Relaxed structures from a DFT study of P on As's site at the antiphase boundary on (110) in AlAs (F-43m)

They can include metastable forms and reference structures, such as a clean host or a free molecule. Learned potentials proposed many of the starting structures, and made any amorphous part.

A guest at one site (Al108As107P), relaxed in r2SCAN:
216
Lattice="0 11.3577 0 -12.0466 0 0 0 0 36.3408" pbc="T T T"
Al -10.039 3.054 0.922
Al -6.023 3.056 0.91
Al -2.009 3.056 0.91
As -8.032 4.473 0.896
As -4.016 4.477 0.897
As 0 4.473 0.896
Al -10.039 8.731 0.91
Al -6.026 8.73 0.912
Al -2.006 8.73 0.912
As -4.016 10.147 0.895
As -8.032 10.151 0.895
As 0 10.151 0.895
Al -12.045 0.217 2.893
Al -8.034 0.217 2.893
Al -4.016 0.22 2.889
As -10.039 1.635 2.945
As -6.025 1.635 2.928
As -2.007 1.635 2.928
Al -12.042 5.887 2.9
Al -8.037 5.887 2.9
Al -4.016 5.902 2.897
As -10.039 7.311 2.93
As -6.031 7.313 2.936
As -2.001 7.313 2.936
Al -6.024 3.075 4.935
Al -2.008 3.075 4.935
As -12.036 4.465 4.892
As -8.043 4.465 4.892
As -4.016 4.481 4.885
Al -10.039 8.76 4.93
Al -6.029 8.766 4.935
Al -2.003 8.766 4.935
As -12.04 10.174 4.894
As -8.039 10.174 4.894
As -4.016 10.163 4.881
Al -10.039 3.034 4.986
As -6.04 1.538 6.895
As -1.993 1.538 6.895
P -10.04 1.563 6.909
As -10.039 7.223 6.891
As -6.024 7.227 6.89
As -2.007 7.227 6.89
Al -11.982 0.129 6.983
Al -8.097 0.129 6.983
Al -4.017 0.085 6.982
Al -8.03 5.765 6.98
Al -4.016 5.768 6.982
Al -0.001 5.765 6.98
As -10.039 2.686 8.993
Al -8.031 4.17 8.951
Al -4.015 4.179 8.961
Al 0 4.17 8.951
As -6.034 8.41 9.047
As -1.998 8.41 9.047
Al -12.032 9.872 8.952
Al -8.047 9.872 8.952
Al -4.016 9.858 8.962
As -6.022 2.717 9.054
As -2.009 2.717 9.054
As -10.04 8.393 9.056
Al -10.039 1.177 10.996
Al -6.023 1.184 11.017
Al -2.009 1.184 11.017
Al -10.04 6.858 11.015
Al -6.031 6.866 11.006
Al -2.001 6.866 11.006
As -12.044 5.449 11.057
As -8.035 5.449 11.057
As -4.016 5.466 11.059
As -8.03 11.135 11.065
As -4.016 11.136 11.066
As -0.002 11.135 11.065
As -10.039 2.622 13.004
As -6.022 2.626 13.021
As -2.01 2.626 13.021
As -10.039 8.301 13.02
As -6.026 8.3 13.018
As -2.006 8.3 13.018
Al -8.032 4.04 13.054
Al -4.016 4.047 13.053
Al 0 4.04 13.054
Al -8.032 9.719 13.057
Al -4.016 9.716 13.055
Al 0 9.719 13.057
Al -10.039 1.204 15.03
Al -6.022 1.203 15.04
Al -2.01 1.203 15.04
Al -10.039 6.882 15.04
Al -6.025 6.881 15.039
Al -2.007 6.881 15.039
As -8.032 5.462 15.054
As -4.016 5.464 15.056
As 0 5.462 15.054
As -8.031 11.143 15.054
As -4.016 11.14 15.054
As -0.001 11.143 15.054
As -10.039 2.621 17.05
As -6.023 2.621 17.056
As -2.009 2.621 17.056
Al -8.032 4.042 17.055
Al -4.016 4.043 17.056
Al 0 4.042 17.055
As -10.039 8.301 17.056
As -6.025 8.3 17.055
As -2.008 8.3 17.055
Al -8.032 9.722 17.055
Al -4.016 9.721 17.056
Al 0 9.722 17.056
Al -10.039 1.203 19.069
Al -6.024 1.202 19.072
Al -2.009 1.202 19.072
As -8.032 5.462 19.056
As -4.016 5.463 19.057
As 0 5.462 19.056
Al -10.039 6.881 19.072
Al -6.024 6.881 19.072
Al -2.008 6.881 19.072
As -8.032 11.141 19.057
As -4.016 11.141 19.057
As 0 11.142 19.057
As -10.039 2.622 21.09
As -6.024 2.622 21.093
As -2.008 2.622 21.093
Al -8.032 4.039 21.056
Al -4.016 4.04 21.057
Al 0 4.039 21.056
As -10.039 8.301 21.092
As -6.024 8.301 21.092
As -2.008 8.301 21.092
Al -8.032 9.718 21.056
Al -4.016 9.718 21.057
Al 0 9.718 21.056
As -8.032 5.453 23.05
As 0 5.453 23.05
Al -10.039 1.181 23.097
Al -6.024 1.18 23.098
Al -2.008 1.18 23.099
As -4.016 5.454 23.05
Al -10.039 6.859 23.098
Al -6.024 6.859 23.098
Al -2.008 6.859 23.098
As -8.032 11.133 23.05
As -4.016 11.132 23.05
As 0 11.133 23.05
As -10.039 2.714 25.063
As -6.024 2.714 25.063
As -2.008 2.714 25.063
As -10.039 8.392 25.063
As -6.024 8.392 25.063
As -2.008 8.392 25.063
Al -8.032 4.174 25.154
Al -4.016 4.174 25.154
Al -0.001 4.174 25.154
Al -8.032 9.853 25.154
Al -4.016 9.853 25.154
Al 0 9.853 25.154
Al -8.032 0.082 27.137
Al -4.016 0.082 27.137
Al 0 0.082 27.137
Al -8.032 5.761 27.137
Al -4.016 5.761 27.137
Al 0 5.761 27.137
As -10.039 1.543 27.229
As -6.024 1.543 27.228
As -2.008 1.543 27.228
As -10.039 7.221 27.228
As -6.024 7.221 27.228
As -2.008 7.221 27.228
Al -10.039 3.076 29.194
Al -6.024 3.076 29.193
Al -2.008 3.076 29.193
As -8.032 4.481 29.241
As -4.016 4.482 29.241
As 0 4.481 29.241
Al -10.039 8.755 29.193
Al -6.024 8.755 29.193
Al -2.008 8.755 29.193
As -8.032 10.16 29.241
As -4.016 10.16 29.241
As 0 10.161 29.241
Al -8.032 0.217 31.235
Al -4.016 0.217 31.234
Al 0 0.217 31.235
As -10.039 1.635 31.201
As -6.024 1.634 31.198
As -2.008 1.634 31.198
Al -8.032 5.895 31.235
Al -4.016 5.896 31.235
Al 0 5.895 31.235
As -10.039 7.313 31.199
As -6.024 7.313 31.199
As -2.008 7.313 31.199
Al -10.039 3.053 33.223
Al -6.023 3.054 33.219
Al -2.009 3.054 33.219
As -8.032 4.472 33.235
As -4.016 4.473 33.234
As -0.001 4.472 33.235
Al -10.039 8.734 33.219
Al -6.024 8.733 33.219
Al -2.008 8.733 33.219
As -8.032 10.153 33.234
As -4.016 10.151 33.233
As 0 10.153 33.234
Al -8.032 0.215 35.236
Al -4.016 0.212 35.236
Al 0 0.215 35.236
As -10.039 1.636 35.243
As -6.023 1.635 35.236
As -2.009 1.635 35.236
Al -8.032 5.893 35.235
Al -4.016 5.894 35.235
Al 0 5.893 35.235
As -10.039 7.314 35.234
As -6.024 7.314 35.235
As -2.008 7.314 35.235

A guest at one site (Al108As107P), relaxed in r2SCAN:
216
Lattice="0 11.3577 0 -12.0466 0 0 0 0 36.3408" pbc="T T T"
Al -10.041 3.058 0.91
Al -6.024 3.058 0.908
Al -2.006 3.057 0.91
As -8.032 4.476 0.894
As -4.015 4.476 0.894
As 0 4.477 0.91
Al -10.045 8.728 0.917
Al -6.024 8.741 0.913
Al -2.003 8.729 0.916
As -8.039 10.154 0.901
As -4.01 10.155 0.901
As -0.001 10.154 0.896
Al -8.037 0.228 2.897
Al -4.011 0.229 2.896
Al -0.001 0.223 2.891
As -10.047 1.649 2.936
As -6.024 1.638 2.927
As -2.001 1.65 2.937
Al -8.031 5.9 2.893
Al -4.016 5.9 2.893
Al -0.001 5.863 2.94
As -10.048 7.302 2.936
As -6.024 7.317 2.928
As -1.999 7.302 2.936
Al -10.088 3.116 4.928
Al -6.025 3.078 4.931
Al -1.96 3.117 4.928
As -8.043 4.481 4.881
As -4.006 4.481 4.881
P -0.001 4.482 4.876
Al -10.04 8.757 4.929
Al -6.024 8.761 4.929
Al -2.008 8.757 4.93
As -8.034 10.164 4.882
As -4.014 10.164 4.882
As -0.001 10.163 4.882
As -6.024 1.545 6.892
As -10.048 1.563 6.882
As -1.999 1.564 6.881
Al 0 5.726 6.925
As -10.044 7.211 6.88
As -6.023 7.225 6.889
As -2.002 7.211 6.88
Al -8.041 0.096 6.978
Al -4.006 0.097 6.978
Al -0.001 0.091 6.983
Al -8.03 5.764 6.981
Al -4.017 5.764 6.981
Al -0.001 4.174 8.945
Al -8.032 4.176 8.963
Al -4.016 4.177 8.963
As -10.045 8.386 9.044
As -6.024 8.404 9.049
As -2.004 8.385 9.044
Al -8.041 9.856 8.955
Al -4.007 9.856 8.955
Al -0.001 9.853 8.958
As -10.041 2.717 9.055
As -6.024 2.717 9.056
As -2.007 2.717 9.055
Al -10.04 1.18 11.015
Al -6.024 1.178 11.014
Al -2.007 1.18 11.016
Al -10.04 6.859 11.013
Al -6.024 6.866 11.013
Al -2.007 6.859 11.014
As -8.03 5.458 11.065
As -4.017 5.458 11.065
As 0 5.454 11.052
As -8.033 11.13 11.062
As -4.014 11.131 11.062
As 0 11.13 11.064
As -10.039 2.622 13.02
As -6.024 2.62 13.02
As -2.008 2.622 13.02
Al 0 4.04 13.049
As -10.04 8.3 13.02
As -6.024 8.302 13.022
As -2.008 8.3 13.02
Al -8.031 4.04 13.056
Al -4.017 4.039 13.056
Al -8.032 9.718 13.057
Al -4.015 9.718 13.057
Al 0 9.717 13.058
Al -10.039 1.202 15.04
Al -6.024 1.201 15.041
Al -2.008 1.202 15.041
Al -10.039 6.88 15.04
Al -6.024 6.88 15.041
Al -2.008 6.879 15.04
As -8.031 5.461 15.056
As -4.016 5.461 15.056
As 0 5.46 15.051
As -8.032 11.14 15.056
As -4.015 11.14 15.056
As 0 11.141 15.056
As -10.039 2.62 17.057
As -6.024 2.62 17.057
As -2.008 2.62 17.057
Al -8.031 4.041 17.057
Al -4.016 4.041 17.058
Al 0 4.042 17.055
As -10.039 8.299 17.057
As -6.024 8.299 17.057
As -2.008 8.299 17.057
Al -8.032 9.72 17.057
Al -4.016 9.72 17.057
Al 0 9.72 17.057
Al -10.039 1.201 19.073
Al -6.024 1.201 19.074
Al -2.008 1.201 19.073
As -8.031 5.461 19.059
As -4.016 5.461 19.059
As 0 5.461 19.057
Al -10.039 6.88 19.073
Al -6.024 6.88 19.074
Al -2.008 6.88 19.073
As -8.032 11.14 19.058
As -4.016 11.14 19.058
As 0 11.14 19.058
As -10.039 2.621 21.094
As -6.024 2.621 21.094
As -2.008 2.621 21.094
Al -8.032 4.039 21.058
Al -4.016 4.039 21.058
Al 0 4.039 21.057
As -10.039 8.3 21.094
As -6.024 8.3 21.094
As -2.008 8.3 21.094
Al -8.032 9.718 21.058
Al -4.016 9.718 21.058
Al 0 9.718 21.058
Al -10.039 1.18 23.1
Al -6.024 1.18 23.1
Al -2.008 1.18 23.1
As -8.032 5.454 23.052
As -4.016 5.454 23.052
As 0 5.453 23.051
Al -10.039 6.859 23.1
Al -6.024 6.859 23.1
Al -2.008 6.859 23.1
As -8.032 11.132 23.052
As -4.016 11.132 23.052
As 0 11.132 23.051
As -10.039 2.714 25.064
As -6.024 2.714 25.064
As -2.008 2.714 25.064
As -10.039 8.393 25.064
As -6.024 8.393 25.064
As -2.008 8.393 25.064
Al -8.032 4.174 25.156
Al -4.016 4.174 25.156
Al 0 4.175 25.156
Al -8.032 9.853 25.156
Al -4.016 9.853 25.156
Al 0 9.853 25.156
Al -8.032 0.083 27.138
Al -4.016 0.083 27.138
Al 0 0.083 27.138
Al -8.031 5.762 27.138
Al -4.016 5.762 27.138
Al 0 5.762 27.139
As -10.04 1.544 27.23
As -6.024 1.543 27.23
As -2.008 1.544 27.23
As -10.039 7.222 27.23
As -6.024 7.223 27.23
As -2.008 7.222 27.23
Al -10.039 3.078 29.194
Al -6.024 3.077 29.194
Al -2.008 3.078 29.194
As -8.032 4.483 29.242
As -4.016 4.483 29.242
As -0.001 4.483 29.245
Al -10.04 8.756 29.194
Al -6.024 8.756 29.194
Al -2.008 8.756 29.194
As -8.032 10.162 29.243
As -4.016 10.162 29.242
As -0.001 10.162 29.242
Al -8.032 0.219 31.236
Al -4.016 0.219 31.236
Al -0.001 0.219 31.235
As -10.04 1.637 31.2
As -6.024 1.636 31.2
As -2.008 1.637 31.2
Al -8.031 5.897 31.236
Al -4.016 5.897 31.236
Al -0.001 5.897 31.24
As -10.039 7.315 31.201
As -6.024 7.315 31.2
As -2.008 7.315 31.201
Al -10.039 3.057 33.221
Al -6.024 3.055 33.221
Al -2.008 3.057 33.221
As -8.031 4.475 33.235
As -4.017 4.475 33.235
As -0.001 4.476 33.242
Al -10.04 8.735 33.221
Al -6.024 8.736 33.22
Al -2.008 8.735 33.22
As -8.032 10.154 33.235
As -4.015 10.154 33.235
As -0.001 10.154 33.234
Al -8.034 0.214 35.238
Al -4.014 0.214 35.238
Al -0.001 0.215 35.235
As -10.04 1.637 35.236
As -6.024 1.634 35.237
As -2.008 1.637 35.236
Al -8.031 5.897 35.236
Al -4.017 5.897 35.236
Al -0.001 5.896 35.246
As -10.04 7.316 35.237
As -6.024 7.32 35.237
As -2.008 7.316 35.237

A guest at one site (Al108As107P), relaxed in r2SCAN:
216
Lattice="0 11.3577 0 -12.0466 0 0 0 0 36.3408" pbc="T T T"
Al -6.024 3.058 0.908
Al -2.008 3.059 0.909
As -12.038 4.463 0.9
As -8.04 4.463 0.9
As -4.016 4.477 0.893
Al -10.039 8.74 0.908
Al -6.03 8.745 0.913
Al -2.002 8.745 0.913
As -12.039 10.169 0.903
As -8.039 10.169 0.902
As -4.016 10.155 0.892
Al -10.039 3.024 0.955
Al -4.016 0.222 2.888
Al -11.999 0.26 2.889
Al -8.08 0.258 2.889
P -10.039 1.638 2.92
As -6.035 1.635 2.924
As -1.998 1.635 2.924
Al -8.032 5.896 2.89
Al -4.016 5.902 2.889
Al 0.001 5.896 2.89
As -10.039 7.316 2.925
As -6.026 7.317 2.926
As -2.005 7.317 2.926
Al -10.039 3.039 4.876
Al -6.024 3.078 4.926
Al -2.008 3.079 4.926
As -12.036 4.468 4.871
As -8.042 4.468 4.871
As -4.016 4.484 4.878
Al -10.04 8.762 4.927
Al -6.03 8.768 4.921
Al -2.002 8.768 4.922
As -12.038 10.178 4.869
As -8.04 10.177 4.869
As -4.016 10.165 4.879
As -10.039 1.537 6.875
As -6.024 1.544 6.89
As -2.008 1.545 6.889
As -10.039 7.223 6.886
As -6.029 7.225 6.88
As -2.003 7.226 6.88
Al -8.032 0.082 6.982
Al -4.016 0.086 6.983
Al 0 0.082 6.981
Al -12.043 5.757 6.973
Al -8.036 5.756 6.973
Al -4.016 5.77 6.976
As -10.039 2.715 9.04
Al -8.031 4.175 8.959
Al -4.016 4.179 8.959
Al -0.001 4.175 8.959
As -6.025 8.39 9.05
Al -4.016 9.85 8.96
Al -8.031 9.851 8.962
Al -0.001 9.851 8.961
As -6.022 2.717 9.053
As -2.009 2.716 9.053
As -10.039 8.391 9.052
As -2.007 8.39 9.05
Al -10.039 1.181 11.009
Al -6.023 1.18 11.016
Al -2.009 1.18 11.016
Al -10.039 6.858 11.016
Al -6.024 6.858 11.015
Al -2.007 6.858 11.016
As -8.032 5.452 11.064
As -4.016 5.454 11.065
As 0 5.452 11.064
As -8.031 11.133 11.063
As -4.016 11.131 11.064
As 0 11.133 11.063
As -10.039 2.62 13.018
As -6.023 2.621 13.022
As -2.008 2.621 13.022
As -10.039 8.3 13.021
As -6.024 8.3 13.021
As -2.007 8.3 13.021
Al -8.032 4.038 13.057
Al -4.016 4.038 13.058
Al 0 4.038 13.057
Al -8.032 9.718 13.057
Al -4.016 9.717 13.058
Al 0 9.718 13.057
Al -10.039 1.201 15.04
Al -6.023 1.201 15.042
Al -2.008 1.201 15.042
Al -10.039 6.88 15.042
Al -6.024 6.88 15.041
Al -2.008 6.88 15.041
As -8.032 5.461 15.056
As -4.016 5.461 15.057
As 0 5.461 15.056
As -8.031 11.14 15.057
As -4.016 11.139 15.057
As 0 11.14 15.057
As -10.039 2.62 17.057
As -6.024 2.62 17.058
As -2.008 2.62 17.058
Al -8.031 4.041 17.058
Al -4.016 4.041 17.058
Al 0 4.041 17.058
As -10.039 8.298 17.058
As -6.024 8.298 17.058
As -2.008 8.298 17.058
Al -8.032 9.72 17.058
Al -4.016 9.719 17.058
Al 0 9.72 17.058
Al -10.039 1.201 19.074
Al -6.024 1.201 19.074
Al -2.008 1.201 19.075
As -8.031 5.461 19.059
As -4.016 5.461 19.059
As 0 5.461 19.059
Al -10.039 6.88 19.074
Al -6.024 6.88 19.074
Al -2.008 6.88 19.074
As -8.031 11.14 19.059
As -4.016 11.14 19.059
As 0 11.14 19.059
As -10.039 2.621 21.094
As -6.024 2.621 21.095
As -2.008 2.621 21.095
Al -8.031 4.039 21.059
Al -4.016 4.039 21.059
Al 0 4.039 21.059
As -10.039 8.3 21.095
As -6.024 8.3 21.095
As -2.008 8.3 21.095
Al -8.032 9.718 21.059
Al -4.016 9.718 21.059
Al 0 9.718 21.059
Al -10.039 1.181 23.101
Al -6.024 1.18 23.101
Al -2.008 1.18 23.101
As -8.032 5.453 23.052
As -4.016 5.454 23.052
As 0 5.453 23.052
Al -10.039 6.859 23.101
Al -6.024 6.859 23.101
Al -2.008 6.859 23.101
As -8.032 11.132 23.052
As -4.016 11.132 23.052
As 0 11.132 23.052
As -10.039 2.714 25.066
As -6.024 2.714 25.065
As -2.008 2.714 25.065
As -10.039 8.393 25.065
As -6.024 8.393 25.065
As -2.008 8.393 25.065
Al -8.032 4.175 25.157
Al -4.016 4.175 25.156
Al -0.001 4.174 25.157
Al -8.032 9.854 25.157
Al -4.016 9.853 25.156
Al 0 9.853 25.156
Al -8.032 0.083 27.139
Al -4.016 0.083 27.139
Al 0 0.083 27.139
Al -8.032 5.762 27.139
Al -4.016 5.762 27.139
Al 0 5.762 27.139
As -10.039 1.544 27.232
As -6.024 1.544 27.23
As -2.008 1.543 27.23
As -10.039 7.222 27.23
As -6.024 7.223 27.231
As -2.008 7.222 27.23
Al -10.039 3.077 29.198
Al -6.024 3.077 29.195
Al -2.009 3.077 29.194
As -8.032 4.483 29.244
As -4.016 4.483 29.243
As -0.001 4.482 29.243
Al -10.039 8.757 29.194
Al -6.024 8.757 29.195
Al -2.008 8.756 29.195
As -8.032 10.163 29.243
As -4.016 10.162 29.243
As 0 10.163 29.243
Al -8.032 0.22 31.237
Al -4.016 0.217 31.237
Al -0.001 0.219 31.237
As -10.039 1.637 31.207
As -6.023 1.637 31.201
As -2.009 1.637 31.201
Al -8.032 5.898 31.237
Al -4.016 5.899 31.236
Al 0 5.897 31.237
As -10.039 7.315 31.2
As -6.024 7.315 31.201
As -2.008 7.315 31.201
Al -10.039 3.057 33.23
Al -6.023 3.058 33.22
Al -2.009 3.058 33.22
As -8.032 4.475 33.236
As -4.016 4.48 33.237
As 0 4.475 33.236
Al -10.039 8.735 33.22
Al -6.026 8.733 33.222
Al -2.006 8.734 33.222
As -8.032 10.154 33.235
As -4.016 10.151 33.236
As 0 10.154 33.235
Al -12.045 0.217 35.235
Al -8.034 0.218 35.235
Al -4.016 0.218 35.233
As -6.024 1.638 35.234
As -2.008 1.638 35.234
Al -12.042 5.889 35.241
Al -8.037 5.889 35.241
Al -4.016 5.901 35.238
As -10.04 7.317 35.237
As -6.03 7.317 35.242
As -2.002 7.317 35.242
As -10.039 1.639 35.25

A guest at one site (Al108As107P), relaxed in r2SCAN:
216
Lattice="0 11.3577 0 -12.0466 0 0 0 0 36.3408" pbc="T T T"
Al -10.086 3.096 0.905
Al -6.024 3.058 0.905
Al -1.96 3.096 0.904
As -8.042 4.475 0.89
As -4.005 4.474 0.89
P 0 4.476 0.89
Al -10.039 8.735 0.906
Al -6.023 8.74 0.905
Al -2.007 8.735 0.905
As -8.033 10.156 0.89
As -4.013 10.156 0.89
As 0 10.155 0.89
Al 0 5.863 2.837
Al -8.037 0.229 2.881
Al -4.009 0.23 2.881
Al 0 0.224 2.886
As -6.023 1.638 2.923
As -10.047 1.651 2.912
As -2 1.651 2.912
Al -8.031 5.9 2.886
Al -4.015 5.9 2.885
As -10.048 7.302 2.914
As -6.023 7.317 2.922
As -1.998 7.302 2.914
Al -10.04 3.078 4.926
Al -6.023 3.079 4.928
Al -2.006 3.078 4.925
As -8.031 4.483 4.879
As -4.015 4.484 4.878
As 0 4.483 4.86
Al -10.045 8.75 4.919
Al -6.023 8.764 4.922
Al -2.003 8.75 4.919
As -8.039 10.163 4.869
As -4.008 10.163 4.869
As 0 10.162 4.875
As -10.039 1.543 6.888
As -6.023 1.54 6.887
As -2.007 1.544 6.888
As -10.039 7.222 6.886
As -6.023 7.228 6.886
As -2.008 7.222 6.886
Al -8.033 0.081 6.977
Al -4.013 0.081 6.977
Al 0 0.082 6.98
Al -8.029 5.765 6.98
Al -4.017 5.765 6.98
Al 0 5.762 6.967
Al -8.03 4.175 8.961
Al -4.017 4.175 8.961
Al 0 4.175 8.954
Al -8.032 9.853 8.961
Al -4.015 9.853 8.961
Al 0 9.853 8.962
As -10.039 2.715 9.052
As -6.023 2.712 9.052
As -2.008 2.715 9.052
As -10.039 8.392 9.052
As -6.023 8.394 9.053
As -2.007 8.392 9.052
Al -10.039 1.181 11.016
Al -6.023 1.18 11.016
Al -2.008 1.181 11.016
Al -10.039 6.859 11.016
Al -6.023 6.859 11.017
Al -2.008 6.859 11.016
As -8.031 5.453 11.066
As -4.016 5.453 11.065
As 0 5.453 11.06
As -8.032 11.133 11.064
As -4.015 11.133 11.065
As 0 11.133 11.065
As -10.039 2.622 13.023
As -6.023 2.621 13.023
As -2.008 2.622 13.023
As -10.039 8.3 13.022
As -6.023 8.301 13.023
As -2.008 8.3 13.022
Al -8.031 4.039 13.059
Al -4.016 4.039 13.059
Al 0 4.039 13.056
Al -8.031 9.718 13.058
Al -4.015 9.718 13.058
Al 0 9.718 13.058
Al -10.039 1.201 15.043
Al -6.023 1.201 15.043
Al -2.008 1.201 15.043
Al -10.039 6.88 15.042
Al -6.023 6.88 15.043
Al -2.008 6.88 15.042
As -8.031 5.461 15.058
As -4.016 5.461 15.058
As 0 5.461 15.056
As -8.031 11.14 15.058
As -4.015 11.14 15.058
As 0 11.14 15.058
As -10.039 2.62 17.059
As -6.023 2.62 17.059
As -2.008 2.62 17.059
Al -8.031 4.041 17.059
Al -4.016 4.041 17.059
Al 0 4.041 17.058
As -10.039 8.299 17.059
As -6.023 8.299 17.059
As -2.008 8.299 17.059
Al -8.031 9.72 17.059
Al -4.015 9.72 17.059
Al 0 9.72 17.059
Al -10.039 1.201 19.075
Al -6.023 1.201 19.075
Al -2.008 1.201 19.075
As -8.031 5.461 19.06
As -4.016 5.461 19.06
As 0 5.461 19.06
Al -10.039 6.88 19.075
Al -6.023 6.88 19.076
Al -2.008 6.88 19.075
As -8.031 11.14 19.06
As -4.015 11.14 19.06
As 0 11.14 19.06
As -10.039 2.621 21.096
As -6.023 2.621 21.096
As -2.008 2.621 21.096
Al -8.031 4.039 21.06
Al -4.016 4.039 21.06
Al 0 4.039 21.06
As -10.039 8.3 21.096
As -6.023 8.3 21.096
As -2.008 8.3 21.096
Al -8.031 9.718 21.06
Al -4.015 9.718 21.06
Al 0 9.718 21.06
Al -10.039 1.18 23.102
Al -6.023 1.18 23.102
Al -2.008 1.18 23.102
As -8.031 5.454 23.053
As -4.016 5.454 23.053
As 0 5.453 23.055
Al -10.039 6.859 23.102
Al -6.023 6.859 23.102
Al -2.008 6.859 23.102
As -8.031 11.132 23.054
As -4.015 11.132 23.054
As 0 11.132 23.054
As -10.039 2.714 25.066
As -6.023 2.714 25.066
As -2.008 2.714 25.066
As -10.039 8.392 25.067
As -6.023 8.393 25.066
As -2.008 8.393 25.067
Al -8.031 4.175 25.157
Al -4.016 4.174 25.157
Al 0 4.175 25.16
Al -8.031 9.853 25.158
Al -4.015 9.853 25.158
Al 0 9.853 25.158
Al -8.032 0.083 27.14
Al -4.015 0.083 27.14
Al 0 0.084 27.14
Al -8.031 5.762 27.14
Al -4.016 5.762 27.14
Al 0 5.761 27.144
As -10.039 1.544 27.232
As -6.023 1.543 27.231
As -2.008 1.544 27.232
As -10.039 7.222 27.232
As -6.023 7.223 27.231
As -2.008 7.221 27.232
Al -10.039 3.078 29.196
Al -6.023 3.076 29.196
Al -2.008 3.078 29.196
As -8.03 4.483 29.244
As -4.016 4.483 29.244
Al -10.039 8.756 29.196
Al -6.023 8.757 29.195
Al -2.007 8.756 29.196
As -8.032 10.161 29.244
As -4.015 10.161 29.244
As 0 10.161 29.243
As 0 4.484 29.252
Al -8.033 0.216 31.239
Al -4.013 0.217 31.238
Al 0 0.218 31.236
As -10.039 1.636 31.2
As -6.023 1.633 31.201
As -2.007 1.636 31.201
Al -8.03 5.899 31.237
Al -4.016 5.899 31.237
Al 0 5.898 31.248
As -10.039 7.315 31.202
As -6.023 7.319 31.203
As -2.008 7.315 31.202
Al -10.041 3.057 33.219
Al -6.023 3.058 33.217
Al -2.006 3.057 33.219
As -8.032 4.476 33.234
As -4.015 4.476 33.234
Al -10.044 8.729 33.226
Al -6.023 8.742 33.223
Al -2.003 8.729 33.226
As -8.038 10.155 33.242
As -4.009 10.155 33.241
As 0 10.154 33.236
As 0 4.476 33.251
Al -8.037 0.227 35.238
Al -4.01 0.226 35.238
Al 0 0.221 35.233
As -6.023 1.639 35.232
As -10.047 1.652 35.242
As -2 1.652 35.242
Al -8.031 5.897 35.234
Al -4.015 5.897 35.235
As -10.048 7.304 35.241
As -6.023 7.318 35.234
As -1.998 7.303 35.241
Al 0.001 5.86 35.283
